Relaxed surfaces of H3Al29In6P36 (P3m1)

Miller indices refer to the conventional cell with roughly a = 11.8 Å, c = 12.9 Å. A slab's termination, or an adsorbate's site, needn't be the most stable one. Unless it was free, the lattice is the bulk crystal's, which may come from another functional.

A (10-10) slab (58 Al, 6 H, 12 In and 72 P atoms), relaxed in r2SCAN with the first 86 atoms held:
148
Lattice="11.7708 0 0 0 12.8643 0 0 0 33.713" pbc="T T F"
P 0 2.392 11.758
Al 0 6.414 11.758
Al 3.921 6.398 11.791
Al 7.849 6.398 11.791
P 0 8.825 11.758
Al 0 12.86 11.758
Al 3.908 0.03 11.86
Al 7.863 0.03 11.86
P 3.929 2.392 11.881
P 7.842 2.392 11.881
P 3.931 8.777 11.904
P 7.839 8.777 11.904
Al 1.96 3.204 12.889
Al 5.885 3.199 12.945
Al 9.811 3.204 12.889
P 1.949 5.597 12.883
P 5.885 5.593 12.901
P 9.821 5.597 12.883
Al 1.965 9.619 12.892
Al 5.885 9.629 12.942
Al 9.806 9.619 12.892
P 1.949 12.02 12.883
P 5.885 12.028 12.897
P 9.822 12.02 12.883
Al 2.042 0.03 15.091
Al 9.729 0.03 15.091
P 2.071 2.392 15.099
P 9.699 2.392 15.099
Al 1.99 6.398 15.137
Al 9.781 6.398 15.137
P 2.092 8.777 15.09
P 9.679 8.777 15.09
P 5.885 2.369 15.156
Al 5.885 6.403 15.156
P 5.885 8.807 15.156
Al 5.885 12.838 15.156
P 0 12.143 16.042
In 0 9.614 16.205
In 0 3.195 16.349
Al 3.971 3.199 16.261
Al 7.8 3.199 16.261
P 3.933 5.593 16.283
P 7.838 5.593 16.283
P 0 5.751 16.278
Al 3.968 9.629 16.263
Al 7.803 9.629 16.263
P 3.929 12.028 16.285
P 7.842 12.028 16.285
H 0 12.641 17.364
Al 4.02 0.03 18.517
Al 7.751 0.03 18.517
P 4.028 2.392 18.487
P 7.743 2.392 18.487
Al 3.953 6.398 18.539
Al 7.817 6.398 18.539
P 4.046 8.777 18.474
P 7.725 8.777 18.474
P 0 2.07 18.554
Al 0 6.45 18.554
P 0 8.804 18.554
H 1.031 12.641 19.149
H 10.74 12.641 19.149
In 1.909 3.195 19.656
Al 5.885 3.204 19.689
In 9.862 3.195 19.656
P 5.885 5.597 19.701
P 1.971 5.751 19.692
P 9.8 5.751 19.692
In 2.034 9.614 19.728
Al 5.885 9.619 19.683
In 9.737 9.614 19.728
P 5.885 12.02 19.702
P 2.175 12.143 19.81
P 9.595 12.143 19.81
P 5.885 2.392 21.952
Al 1.964 6.398 21.985
Al 5.885 6.414 21.952
Al 9.807 6.398 21.985
P 5.885 8.825 21.952
Al 5.885 12.86 21.952
Al 1.978 0.03 22.053
Al 9.793 0.03 22.053
P 1.957 2.392 22.075
P 9.814 2.392 22.075
P 1.954 8.777 22.098
P 9.817 8.777 22.098
H 5.885 1.411 7.736
P 5.885 2.832 7.804
P 5.885 8.902 7.967
P 1.831 2.466 8.124
P 9.94 2.466 8.124
P 1.829 8.872 8.127
P 9.941 8.872 8.127
Al 5.885 6.822 8.838
Al 1.843 0.363 8.89
Al 9.927 0.363 8.89
Al 1.915 6.765 8.897
Al 9.856 6.765 8.897
H 4.811 12.748 8.913
H 6.959 12.748 8.913
Al 0 3.096 9.444
In 3.948 3.086 9.378
In 7.823 3.086 9.378
Al 0 9.5 9.439
In 3.905 9.507 9.413
In 7.866 9.507 9.413
P 0 5.549 9.52
P 3.919 5.713 9.51
P 7.852 5.713 9.51
P 0 11.965 9.535
P 3.763 12.108 9.61
P 8.008 12.108 9.61
Al 0 3.218 23.115
Al 3.934 3.224 23.059
Al 7.837 3.224 23.059
P 0 5.608 23.077
P 3.939 5.618 23.075
P 7.831 5.618 23.075
Al 0 9.649 23.11
Al 3.932 9.652 23.067
Al 7.838 9.652 23.067
P 0 12.046 23.071
P 3.949 12.051 23.097
P 7.821 12.051 23.097
P 3.844 2.367 25.304
P 7.926 2.367 25.304
P 3.844 8.799 25.309
P 7.927 8.799 25.309
P 0 2.366 25.377
Al 0 6.343 25.376
Al 3.908 6.375 25.372
Al 7.863 6.375 25.372
P 0 8.801 25.371
Al 0 12.777 25.383
Al 3.918 12.808 25.394
Al 7.853 12.808 25.394
Al 1.934 3.556 25.907
Al 9.836 3.556 25.907
Al 1.934 9.989 25.91
Al 9.837 9.989 25.91
In 5.885 3.597 26.096
In 5.885 10.029 26.105
P 1.96 5.712 26.544
P 9.811 5.712 26.544
P 1.959 12.143 26.548
P 9.811 12.143 26.548
P 5.885 5.966 26.62
P 5.885 12.393 26.655

A (11-20) slab (58 Al, 6 H, 12 In and 72 P atoms), relaxed in r2SCAN:
148
Lattice="12.8643 0 0 0 20.3875 0 0 0 24.5761" pbc="T T F"
P 12.093 11.785 6.425
P 2.383 6.58 7.01
P 8.78 6.562 7.023
P 5.843 11.346 7.147
H 12.669 10.761 7.229
P 2.419 13.961 7.181
P 8.735 14.053 7.174
P 11.986 4.183 7.335
P 2.36 0.122 7.362
P 8.782 0.125 7.355
P 5.578 4.307 7.375
P 5.573 18.104 7.394
P 11.998 18.093 7.378
In 9.845 11.855 7.458
Al 0.268 6.118 7.729
In 3.438 11.717 7.654
Al 0.249 13.468 7.696
Al 6.634 6.294 7.812
Al 6.646 13.391 7.838
Al 3.378 4.721 7.891
Al 9.796 4.683 7.865
Al 9.811 18.547 7.944
Al 3.382 18.54 7.953
Al 0.186 20.046 7.965
Al 6.61 20.061 7.994
In 9.571 7.791 9.096
In 3.142 7.922 9.082
H 12.77 8.858 9.114
P 2.067 10.2 9.061
Al 6.45 10.235 9.133
P 8.839 10.205 9.075
P 12.124 7.599 9.249
Al 3.127 14.813 9.246
Al 9.548 14.831 9.235
P 5.729 7.921 9.253
P 11.973 14.762 9.32
Al 12.764 17.039 9.345
Al 3.124 1.091 9.377
Al 9.547 1.082 9.368
Al 12.77 3.327 9.389
Al 6.34 3.368 9.392
P 5.533 14.795 9.36
P 2.315 17.041 9.399
Al 6.334 17.053 9.365
P 8.754 17.059 9.409
P 5.535 1.125 9.495
P 11.965 1.088 9.478
P 2.32 3.34 9.476
P 8.758 3.334 9.483
H 12.578 10.827 10.186
In 3.131 11.259 11.111
P 5.718 11.32 11.161
In 9.541 11.345 11.233
P 2.346 13.711 11.209
P 8.732 13.749 11.202
P 5.548 4.522 11.33
P 11.972 4.495 11.333
P 2.356 6.747 11.289
P 8.748 6.749 11.303
Al 12.851 6.703 11.345
Al 6.354 6.783 11.286
Al 6.346 13.634 11.285
Al 12.844 13.699 11.282
P 2.345 20.319 11.317
P 8.731 20.315 11.294
Al 3.152 4.518 11.393
Al 9.569 4.526 11.397
P 12.087 11.437 11.367
Al 3.144 18.086 11.382
P 5.542 18.115 11.377
Al 9.574 18.1 11.39
P 11.978 18.091 11.378
Al 12.837 20.318 11.375
Al 6.343 20.366 11.439
Al 6.343 10.172 13.137
P 12.087 1.243 13.209
Al 3.144 7.892 13.194
P 5.542 7.922 13.199
Al 9.574 7.906 13.186
P 11.978 7.898 13.198
Al 12.837 10.125 13.201
Al 3.152 14.712 13.183
P 5.548 14.716 13.246
Al 9.569 14.72 13.179
P 11.972 14.688 13.243
Al 12.851 16.897 13.232
In 9.541 1.152 13.343
Al 6.346 3.441 13.291
Al 12.844 3.505 13.294
P 2.345 10.125 13.259
P 8.731 10.121 13.282
P 2.356 16.941 13.287
P 8.748 16.943 13.273
Al 6.354 16.977 13.29
P 5.718 1.126 13.415
P 2.346 3.517 13.367
P 8.732 3.555 13.374
In 3.131 1.065 13.465
H 12.578 0.634 14.39
P 5.535 11.319 15.081
P 11.965 11.282 15.098
P 2.32 13.534 15.101
P 8.758 13.527 15.093
P 5.533 4.601 15.216
P 2.315 6.848 15.177
Al 12.764 6.846 15.231
Al 6.334 6.86 15.211
P 8.754 6.865 15.167
Al 3.124 11.285 15.199
Al 9.547 11.276 15.208
Al 12.77 13.521 15.187
Al 6.34 13.562 15.184
Al 3.127 4.619 15.331
Al 9.548 4.637 15.341
P 11.973 4.568 15.256
P 12.124 17.793 15.327
P 5.729 18.114 15.323
Al 6.45 0.041 15.443
P 2.067 0.006 15.515
P 8.839 0.011 15.501
In 9.571 17.985 15.48
In 3.142 18.116 15.494
H 12.77 19.052 15.462
Al 3.382 8.347 16.623
Al 9.811 8.353 16.632
Al 0.186 9.852 16.611
Al 6.61 9.867 16.582
Al 6.646 3.197 16.738
Al 3.378 14.915 16.685
Al 9.796 14.876 16.711
Al 0.268 16.312 16.847
Al 6.634 16.488 16.764
In 3.438 1.524 16.922
Al 0.249 3.274 16.88
In 9.845 1.662 17.118
P 5.573 7.911 17.182
P 11.998 7.899 17.198
P 2.36 10.316 17.214
P 8.782 10.319 17.221
P 11.986 14.376 17.241
P 5.578 14.501 17.201
H 12.669 0.567 17.347
P 5.843 1.152 17.43
P 2.419 3.767 17.395
P 8.735 3.859 17.402
P 2.383 16.774 17.566
P 8.78 16.756 17.553
P 12.093 1.591 18.151

A (10-10) slab (58 Al, 6 H, 12 In and 72 P atoms), relaxed in r2SCAN with the first 74 atoms held:
148
Lattice="11.7708 0 0 0 12.8643 0 0 0 32.5856" pbc="T T F"
P 5.885 12.143 11.454
In 5.885 9.614 11.617
Al 1.915 3.199 11.673
Al 9.856 3.199 11.673
P 1.953 5.593 11.695
P 9.818 5.593 11.695
P 5.885 5.751 11.69
Al 1.918 9.629 11.675
Al 9.853 9.629 11.675
P 1.957 12.028 11.698
P 9.814 12.028 11.698
In 5.885 3.195 11.761
H 5.885 12.641 12.776
Al 1.866 0.03 13.929
Al 9.905 0.03 13.929
P 1.857 2.392 13.9
P 9.913 2.392 13.9
P 1.839 8.777 13.886
P 9.931 8.777 13.886
P 5.885 2.07 13.966
Al 1.932 6.398 13.951
Al 5.885 6.45 13.966
Al 9.839 6.398 13.951
P 5.885 8.804 13.966
H 4.855 12.641 14.561
H 6.916 12.641 14.561
Al 0 3.204 15.101
In 3.976 3.195 15.068
In 7.795 3.195 15.068
P 0 5.597 15.113
P 3.914 5.751 15.104
P 7.857 5.751 15.104
Al 0 9.619 15.095
In 3.851 9.614 15.14
In 7.92 9.614 15.14
P 0 12.02 15.114
P 3.71 12.143 15.222
P 8.061 12.143 15.222
P 0 2.392 17.364
Al 0 6.414 17.364
Al 3.921 6.398 17.397
Al 7.849 6.398 17.397
P 0 8.825 17.364
Al 0 12.86 17.364
Al 3.908 0.03 17.465
Al 7.863 0.03 17.465
P 3.929 2.392 17.487
P 7.842 2.392 17.487
P 3.931 8.777 17.51
P 7.839 8.777 17.51
Al 1.96 3.204 18.495
Al 9.811 3.204 18.495
P 1.949 5.597 18.489
P 5.885 5.593 18.507
P 9.821 5.597 18.489
Al 1.965 9.619 18.498
Al 5.885 9.629 18.548
Al 9.806 9.619 18.498
P 1.949 12.02 18.489
P 5.885 12.028 18.503
P 9.822 12.02 18.489
Al 5.885 3.199 18.551
Al 2.042 0.03 20.697
Al 9.729 0.03 20.697
P 2.071 2.392 20.704
P 9.699 2.392 20.704
Al 1.99 6.398 20.743
Al 9.781 6.398 20.743
P 2.092 8.777 20.696
P 9.679 8.777 20.696
P 5.885 2.369 20.762
Al 5.885 6.403 20.762
P 5.885 8.807 20.762
Al 5.885 12.838 20.762
P 1.943 2.506 7.027
P 9.827 2.506 7.027
P 1.94 8.92 7.024
P 9.831 8.92 7.024
P 5.885 2.494 7.126
P 5.885 8.924 7.131
Al 5.885 0.335 7.748
Al 1.945 0.359 7.707
Al 9.825 0.359 7.707
Al 1.954 6.782 7.739
Al 9.817 6.782 7.739
Al 5.885 6.764 7.768
Al 0 3.136 8.229
Al 3.885 3.142 8.225
Al 7.886 3.142 8.225
Al 0 9.565 8.224
Al 3.877 9.567 8.213
Al 7.894 9.567 8.213
P 0 5.603 8.341
P 3.912 5.597 8.323
P 7.859 5.597 8.323
P 0 12.035 8.327
P 3.899 12.03 8.282
P 7.872 12.03 8.282
Al 3.834 0.055 10.53
Al 7.937 0.055 10.53
P 0 2.404 10.526
P 3.803 2.417 10.498
P 7.968 2.417 10.498
P 0 8.843 10.527
P 3.781 8.811 10.483
P 7.99 8.811 10.483
Al 0 0.009 10.604
Al 0 6.443 10.616
Al 3.889 6.435 10.595
Al 7.881 6.435 10.595
P 0 12.15 21.683
Al 3.966 3.223 21.835
Al 7.805 3.223 21.835
In 0 9.599 21.849
Al 3.96 9.661 21.825
Al 7.811 9.661 21.825
P 3.93 5.611 21.872
P 7.84 5.611 21.872
P 0 5.788 21.906
P 3.918 12.056 21.898
P 7.853 12.056 21.898
In 0 3.205 21.968
H 0 12.623 23.018
P 4.013 8.78 24.045
P 7.757 8.78 24.045
P 3.984 2.393 24.077
P 7.787 2.393 24.077
Al 3.945 6.359 24.172
Al 7.826 6.359 24.172
Al 0 6.465 24.235
Al 3.997 12.854 24.197
Al 7.773 12.854 24.197
P 0 2.132 24.306
P 0 8.876 24.298
Al 5.885 9.992 24.644
Al 5.885 3.566 24.677
In 1.899 3.601 24.893
In 9.872 3.601 24.893
In 2.079 10.058 24.972
In 9.692 10.058 24.972
H 1.114 12.718 25.165
H 10.657 12.718 25.165
P 5.885 5.708 25.356
P 1.985 5.972 25.432
P 9.786 5.972 25.432
P 5.885 12.119 25.37
P 2.324 12.333 25.806
P 9.447 12.333 25.806
